Relaxed structures from a DFT study of gaseous Te(OH)(OEt); name: ethoxo(hydroxo)tellurium

They can include metastable forms and fragments. An ion may have rearranged or come apart. Learned potentials proposed many of the starting structures.

The neutral form of Te(OH)(OEt) (2 C, 6 H, 2 O and 1 Te atoms, singlet), relaxed in ωB97X-D3(BJ):
11
pbc="F F F"
Te 0.703 2.185 0.286
O -1.248 2.181 0.302
H -1.56 2.358 1.195
C -0.457 -1.059 -0.43
C 0.969 -0.675 -0.082
O 1.022 0.376 0.888
H -0.46 -1.908 -1.119
H -0.98 -0.224 -0.902
H -1.005 -1.338 0.473
H 1.518 -0.379 -0.984
H 1.497 -1.518 0.374

The cation of Te(OH)(OEt) (2 C, 6 H, 2 O and 1 Te atoms, charge +1, doublet), relaxed in ωB97X-D3(BJ):
11
pbc="F F F"
Te 1.783 -1.314 -0.631
O 2.203 0.489 -0.256
H 3.12 0.683 -0.014
C -1.208 0.401 -0.491
C -0.624 -0.267 0.73
O 0.21 -1.422 0.342
H -1.775 -0.311 -1.093
H -1.887 1.194 -0.17
H -0.43 0.867 -1.104
H -1.384 -0.724 1.362
H -0.007 0.406 1.324

The anion of Te(OH)(OEt) (2 C, 6 H, 2 O and 1 Te atoms, charge -1, doublet), relaxed in ωB97X-D3(BJ):
11
pbc="F F F"
Te 0.652 -1.926 -0.731
O 1.81 -3.542 0.055
H 1.522 -3.653 0.965
C -0.087 1.649 0.38
C -0.936 0.655 -0.416
O -0.188 -0.04 -1.352
H -0.695 2.218 1.095
H 0.688 1.107 0.929
H 0.407 2.35 -0.301
H -1.427 -0.031 0.3
H -1.747 1.212 -0.924
